Relaxed structures: MgScInC2

In MgScInC2, a fraction x of the In atoms was replaced by Ga. Every composition used one cell of 10 atoms with 2 of these sites, and the atoms and the lattice relaxed.

MgScInC2 (P-4m2), relaxed in PBEsol (VASP):
{"group": "P-4m2", "cell": {"a": 3.853, "c": 5.348}, "sites": [["C", "2g", 0, 0.5, 0.7137], ["In", "1a", 0, 0, 0], ["Mg", "1d", 0, 0, 0.5], ["Sc", "1c", 0.5, 0.5, 0.5]]}

MgScInC2 (P-4m2), relaxed in PBE (GPAW):
{"group": "P-4m2", "cell": {"a": 3.894, "c": 5.404}, "sites": [["C", "2g", 0, 0.5, 0.7104], ["In", "1a", 0, 0, 0], ["Mg", "1d", 0, 0, 0.5], ["Sc", "1c", 0.5, 0.5, 0.5]]}

MgScInC2 (P-4m2), relaxed in rSCAN (VASP):
{"group": "P-4m2", "cell": {"a": 3.866, "c": 5.363}, "sites": [["C", "2g", 0, 0.5, 0.7123], ["In", "1a", 0, 0, 0], ["Mg", "1d", 0, 0, 0.5], ["Sc", "1c", 0.5, 0.5, 0.5]]}

Mg2Sc2InGaC4 (I-42m), unstable to distortion according to a learned potential, relaxed in PBE (GPAW):
{"group": "I-42m", "cell": {"a": 5.463, "c": 10.505}, "sites": [["C", "8i", 0.2432, 0.2432, 0.1396], ["Ga", "2a", 0, 0, 0], ["In", "2b", 0, 0, 0.5], ["Mg", "4e", 0, 0, 0.2457], ["Sc", "4d", 0, 0.5, 0.25]]}

Mg2Sc2InGaC4 (I-42m), unstable to distortion according to a learned potential, relaxed in rSCAN (VASP):
{"group": "I-42m", "cell": {"a": 5.42, "c": 10.401}, "sites": [["C", "8i", 0.2418, 0.2418, 0.1381], ["Ga", "2a", 0, 0, 0], ["In", "2b", 0, 0, 0.5], ["Mg", "4e", 0, 0, 0.2456], ["Sc", "4d", 0, 0.5, 0.25]]}

MgScGaC2 (P-4m2), relaxed in rSCAN (VASP):
{"group": "P-4m2", "cell": {"a": 3.787, "c": 5.05}, "sites": [["C", "2g", 0, 0.5, 0.7341], ["Ga", "1a", 0, 0, 0], ["Mg", "1d", 0, 0, 0.5], ["Sc", "1c", 0.5, 0.5, 0.5]]}
